Relaxed structures from a DFT study of Mg in place of Al at the 180° domain wall on (10-10) in wurtzite AlN

They can include metastable forms and reference structures, such as a clean host or a free molecule. Learned potentials proposed many of the starting structures, and made any amorphous part.

The defect with the wall at one place (Al107MgN108, charge -1), relaxed in r2SCAN+rVV10:
216
Lattice="10.0516 0 0 0 9.1249 0 0.0001 1.5206 23.7574" pbc="T T T"
N 2.685 2.196 0.926
Al 4.593 2.197 0.934
N 7.71 2.197 0.924
Al 9.619 2.196 0.931
N 2.685 5.239 0.926
Al 4.593 5.239 0.934
N 7.709 5.239 0.924
Al 9.619 5.24 0.931
N 2.685 8.28 0.927
Al 4.593 8.28 0.934
N 7.71 8.28 0.925
Al 9.619 8.28 0.933
N 0.189 0.676 1.772
Al 2.066 0.676 1.768
N 5.215 0.676 1.775
Al 7.092 0.676 1.766
N 0.189 3.718 1.768
Al 2.066 3.718 1.766
N 5.214 3.718 1.774
Al 7.091 3.718 1.764
N 0.189 6.759 1.773
Al 2.066 6.76 1.768
N 5.215 6.759 1.776
Al 7.092 6.76 1.766
N 2.69 0.676 3.526
Al 4.578 0.676 3.538
N 7.716 0.676 3.524
Al 9.604 0.676 3.535
N 2.69 3.718 3.524
Al 4.577 3.718 3.536
N 7.715 3.718 3.522
Al 9.603 3.718 3.528
N 2.69 6.76 3.526
Al 4.578 6.76 3.538
N 7.716 6.759 3.524
Al 9.604 6.759 3.535
N 0.177 2.201 4.392
Al 2.069 2.198 4.407
N 5.203 2.198 4.401
Al 7.094 2.198 4.405
N 0.177 5.235 4.392
Al 2.069 5.238 4.407
N 5.203 5.238 4.401
Al 7.094 5.238 4.405
N 0.178 8.28 4.396
Al 2.069 8.28 4.409
N 5.203 8.28 4.403
Al 7.096 8.28 4.407
N 2.692 2.198 6.155
Al 4.58 2.197 6.167
N 7.714 2.2 6.153
Al 9.605 2.202 6.156
N 2.692 5.237 6.155
Al 4.58 5.239 6.167
N 7.714 5.236 6.153
Al 9.605 5.233 6.156
N 2.69 8.28 6.16
Al 4.581 8.28 6.169
N 7.718 8.28 6.155
Al 9.611 8.28 6.165
N 0.177 0.689 7.009
Al 2.064 0.678 7.044
N 5.207 0.678 7.031
Al 7.098 0.677 7.041
N 0.177 3.718 7.029
Al 2.068 3.718 7.043
N 5.203 3.718 7.037
Al 7.094 3.718 7.043
N 0.177 6.746 7.009
Al 2.064 6.758 7.044
N 5.207 6.758 7.031
Al 7.098 6.759 7.041
N 2.702 0.686 8.787
Al 4.583 0.679 8.798
N 7.717 0.677 8.786
Al 9.619 0.668 8.787
N 2.691 3.718 8.792
Al 4.583 3.718 8.804
N 7.717 3.718 8.791
Al 9.61 3.718 8.798
N 2.702 6.749 8.787
Al 4.583 6.756 8.798
N 7.717 6.759 8.786
Al 9.619 6.768 8.787
N 0.226 8.28 9.55
N 0.176 2.198 9.663
Al 2.063 2.195 9.672
N 5.209 2.198 9.672
Al 7.098 2.193 9.671
N 0.176 5.237 9.663
Al 2.063 5.241 9.672
N 5.209 5.237 9.672
Al 7.098 5.242 9.671
Al 2.065 8.28 9.661
N 5.188 8.28 9.658
Al 7.083 8.28 9.673
N 2.709 2.205 11.422
Al 4.576 2.201 11.439
N 7.721 2.197 11.426
Al 9.607 2.192 11.443
N 2.708 5.23 11.422
Al 4.576 5.234 11.439
N 7.721 5.239 11.426
Al 9.607 5.243 11.442
N 2.7 8.28 11.427
Al 4.583 8.28 11.439
N 7.598 8.28 11.423
Mg 9.603 8.28 11.437
N 0.159 3.718 12.272
Al 2.063 3.718 12.265
N 5.203 3.718 12.281
Al 7.113 3.718 12.27
N 0.214 6.664 12.329
N 5.171 6.748 12.291
Al 2.073 6.752 12.278
Al 7.089 6.764 12.268
Al 2.073 9.808 12.278
N 5.171 9.812 12.291
Al 7.089 9.797 12.268
N 0.214 9.896 12.329
Al 0.259 3.718 14.117
N 2.172 3.718 14.124
Al 5.301 3.718 14.126
N 7.209 3.718 14.128
Al 0.284 6.748 14.131
N 2.204 6.763 14.146
Al 5.285 6.756 14.13
N 7.194 6.756 14.13
Al 0.284 9.812 14.131
N 2.204 9.798 14.146
Al 5.286 9.804 14.13
N 7.194 9.805 14.13
Al 7.827 8.28 14.948
Al 2.798 2.201 14.962
N 4.676 2.204 14.984
Al 7.827 2.195 14.959
N 9.7 2.203 14.996
Al 2.798 5.235 14.962
N 4.676 5.231 14.985
Al 7.827 5.241 14.959
N 9.7 5.232 14.996
Al 2.808 8.28 14.971
N 4.684 8.28 14.988
N 9.706 8.28 14.979
Al 0.287 2.201 16.736
N 2.176 2.2 16.737
Al 5.314 2.199 16.732
N 7.2 2.198 16.733
Al 0.287 5.235 16.736
N 2.176 5.236 16.737
Al 5.314 5.237 16.732
N 7.2 5.238 16.733
Al 0.287 8.28 16.727
N 2.175 8.28 16.741
Al 5.319 8.28 16.732
N 7.206 8.28 16.729
Al 2.798 3.718 17.604
N 4.689 3.718 17.613
Al 7.823 3.718 17.6
N 9.714 3.718 17.62
Al 2.797 6.759 17.601
N 4.69 6.759 17.61
Al 7.825 6.76 17.597
N 9.716 6.759 17.612
Al 2.797 9.802 17.6
N 4.69 9.801 17.61
Al 7.825 9.801 17.597
N 9.716 9.801 17.612
Al 0.284 3.718 19.367
N 2.176 3.718 19.369
Al 5.31 3.718 19.363
N 7.201 3.718 19.365
Al 0.284 6.76 19.362
N 2.176 6.759 19.367
Al 5.31 6.759 19.361
N 7.202 6.759 19.363
Al 0.284 9.801 19.362
N 2.176 9.802 19.366
Al 5.31 9.801 19.361
N 7.202 9.801 19.363
Al 2.801 2.197 20.232
N 4.689 2.196 20.242
Al 7.827 2.196 20.23
N 9.714 2.196 20.243
Al 2.801 5.239 20.233
N 4.689 5.239 20.242
Al 7.827 5.239 20.23
N 9.714 5.24 20.243
Al 2.801 8.28 20.23
N 4.689 8.28 20.241
Al 7.827 8.28 20.229
N 9.714 8.28 20.241
Al 0.286 2.196 22.002
N 2.163 2.197 21.993
Al 5.312 2.196 22.002
N 7.189 2.196 21.991
Al 0.286 5.239 22.002
N 2.163 5.239 21.993
Al 5.312 5.239 22.002
N 7.189 5.239 21.991
Al 0.286 8.28 22.001
N 2.164 8.28 21.992
Al 5.312 8.28 22.001
N 7.189 8.28 21.99
Al 2.785 3.717 22.835
N 4.694 3.718 22.841
Al 7.81 3.717 22.833
N 9.718 3.717 22.839
Al 2.785 6.76 22.835
N 4.694 6.76 22.841
Al 7.81 6.76 22.833
N 9.718 6.76 22.839
Al 2.785 9.801 22.835
N 4.694 9.801 22.841
Al 7.81 9.801 22.833
N 9.719 9.8 22.84

The defect with the wall at one place (Al107MgN108, charge -1), relaxed in r2SCAN+rVV10:
216
Lattice="10.0516 0 0 0 9.1249 0 0.0001 1.5206 23.7574" pbc="T T T"
N 2.685 2.196 0.926
Al 4.593 2.197 0.932
N 7.709 2.197 0.925
Al 9.618 2.196 0.931
N 2.685 5.239 0.926
Al 4.593 5.239 0.932
N 7.709 5.239 0.925
Al 9.618 5.24 0.932
N 2.685 8.28 0.927
Al 4.593 8.28 0.933
N 7.709 8.28 0.926
Al 9.618 8.28 0.933
N 0.189 0.676 1.773
Al 2.067 0.676 1.768
N 5.215 0.676 1.774
Al 7.092 0.676 1.767
N 0.19 3.718 1.768
Al 2.067 3.718 1.766
N 5.215 3.718 1.773
Al 7.091 3.718 1.765
N 0.189 6.759 1.773
Al 2.067 6.76 1.768
N 5.215 6.76 1.775
Al 7.092 6.76 1.767
N 2.692 0.676 3.526
Al 4.58 0.676 3.538
N 7.718 0.676 3.525
Al 9.606 0.676 3.536
N 2.692 3.718 3.523
Al 4.579 3.718 3.535
N 7.717 3.718 3.522
Al 9.605 3.718 3.529
N 2.692 6.76 3.526
Al 4.58 6.76 3.538
N 7.718 6.759 3.525
Al 9.606 6.759 3.536
N 0.18 2.201 4.393
Al 2.072 2.198 4.407
N 5.205 2.198 4.401
Al 7.097 2.198 4.406
N 0.18 5.235 4.393
Al 2.072 5.238 4.407
N 5.205 5.238 4.401
Al 7.097 5.238 4.406
N 0.181 8.28 4.397
Al 2.072 8.28 4.41
N 5.206 8.28 4.403
Al 7.099 8.28 4.408
N 2.696 2.199 6.155
Al 4.585 2.197 6.166
N 7.718 2.2 6.154
Al 9.609 2.203 6.157
N 2.696 5.237 6.155
Al 4.585 5.238 6.166
N 7.718 5.236 6.154
Al 9.609 5.233 6.157
N 2.694 8.28 6.16
Al 4.585 8.28 6.169
N 7.722 8.28 6.156
Al 9.615 8.28 6.165
N 0.182 0.69 7.01
Al 2.069 0.678 7.045
N 5.212 0.678 7.031
Al 7.103 0.677 7.043
N 0.182 3.718 7.032
Al 2.074 3.718 7.044
N 5.208 3.718 7.036
Al 7.099 3.718 7.045
N 0.182 6.746 7.01
Al 2.069 6.758 7.045
N 5.212 6.758 7.031
Al 7.103 6.759 7.043
N 2.708 0.687 8.787
Al 4.588 0.68 8.796
N 7.724 0.677 8.788
Al 9.624 0.668 8.786
N 2.698 3.718 8.792
Al 4.589 3.718 8.802
N 7.724 3.718 8.792
Al 9.616 3.718 8.801
N 2.708 6.749 8.787
Al 4.588 6.756 8.796
N 7.724 6.759 8.788
Al 9.624 6.768 8.786
N 0.233 8.28 9.549
N 0.183 2.198 9.667
Al 2.073 2.195 9.677
N 5.217 2.198 9.671
Al 7.109 2.193 9.678
N 0.183 5.238 9.667
Al 2.073 5.241 9.677
N 5.217 5.237 9.671
Al 7.109 5.243 9.678
Al 2.074 8.28 9.666
N 5.193 8.28 9.655
Al 7.09 8.28 9.679
N 2.708 2.205 11.426
Al 4.589 2.201 11.432
N 7.722 2.197 11.432
Al 9.624 2.191 11.443
N 2.708 5.23 11.426
Al 4.589 5.235 11.432
N 7.722 5.238 11.432
Al 9.624 5.245 11.443
N 2.701 8.28 11.431
Al 4.601 8.28 11.432
N 7.589 8.28 11.43
Mg 9.615 8.28 11.428
N 0.178 3.718 12.309
Al 2.061 3.718 12.298
N 5.214 3.718 12.312
Al 7.103 3.718 12.301
N 5.189 6.747 12.319
Al 2.069 6.753 12.307
Al 7.083 6.764 12.3
Al 2.069 9.808 12.307
N 5.189 9.814 12.319
Al 7.083 9.797 12.3
N 0.231 6.665 12.37
N 0.231 9.895 12.37
N 2.698 3.718 14.067
Al 4.578 3.718 14.068
N 7.73 3.718 14.067
Al 9.611 3.718 14.069
Al 9.615 6.748 14.066
N 2.71 6.759 14.081
Al 4.579 6.758 14.075
N 7.729 6.756 14.068
N 2.71 9.802 14.081
Al 4.579 9.803 14.075
N 7.729 9.805 14.068
Al 9.615 9.812 14.066
N 0.161 2.207 14.943
Al 2.067 2.196 14.906
N 5.199 2.201 14.918
Al 7.11 2.197 14.904
N 0.161 5.229 14.943
Al 2.067 5.24 14.906
N 5.199 5.235 14.918
Al 7.11 5.238 14.904
N 0.164 8.28 14.923
Al 2.072 8.28 14.903
N 5.205 8.28 14.914
Al 7.115 8.28 14.899
Al 0.267 2.201 16.773
N 2.177 2.198 16.768
Al 5.293 2.198 16.759
N 7.201 2.198 16.765
Al 0.267 5.235 16.773
N 2.177 5.237 16.768
Al 5.293 5.238 16.759
N 7.201 5.238 16.765
Al 0.264 8.28 16.761
N 2.173 8.28 16.766
Al 5.297 8.28 16.755
N 7.205 8.28 16.762
Al 2.796 3.718 17.595
N 4.673 3.718 17.613
Al 7.821 3.718 17.596
N 9.696 3.718 17.628
Al 2.795 6.76 17.592
N 4.673 6.76 17.61
Al 7.822 6.759 17.593
N 9.698 6.76 17.619
Al 2.795 9.8 17.592
N 4.673 9.8 17.609
Al 7.822 9.801 17.592
N 9.698 9.8 17.618
Al 0.282 3.718 19.374
N 2.171 3.718 19.368
Al 5.307 3.718 19.366
N 7.195 3.718 19.367
Al 0.282 6.76 19.368
N 2.171 6.759 19.365
Al 5.307 6.76 19.363
N 7.196 6.759 19.364
Al 0.282 9.8 19.368
N 2.171 9.801 19.365
Al 5.307 9.801 19.363
N 7.196 9.801 19.364
Al 2.795 2.196 20.229
N 4.684 2.196 20.24
Al 7.82 2.196 20.229
N 9.71 2.195 20.245
Al 2.795 5.239 20.229
N 4.684 5.239 20.24
Al 7.82 5.239 20.229
N 9.71 5.24 20.245
Al 2.795 8.28 20.228
N 4.684 8.28 20.239
Al 7.82 8.28 20.228
N 9.71 8.28 20.243
Al 0.284 2.196 22.003
N 2.161 2.196 21.993
Al 5.31 2.196 22
N 7.186 2.196 21.992
Al 0.284 5.239 22.003
N 2.161 5.239 21.993
Al 5.31 5.239 22
N 7.186 5.239 21.992
Al 0.284 8.28 22.002
N 2.161 8.28 21.992
Al 5.31 8.28 22
N 7.186 8.28 21.991
Al 2.783 3.717 22.834
N 4.691 3.718 22.839
Al 7.808 3.717 22.833
N 9.717 3.717 22.839
Al 2.783 6.76 22.834
N 4.691 6.76 22.839
Al 7.808 6.76 22.833
N 9.717 6.76 22.84
Al 2.783 9.801 22.835
N 4.691 9.801 22.84
Al 7.808 9.801 22.834
N 9.717 9.8 22.841
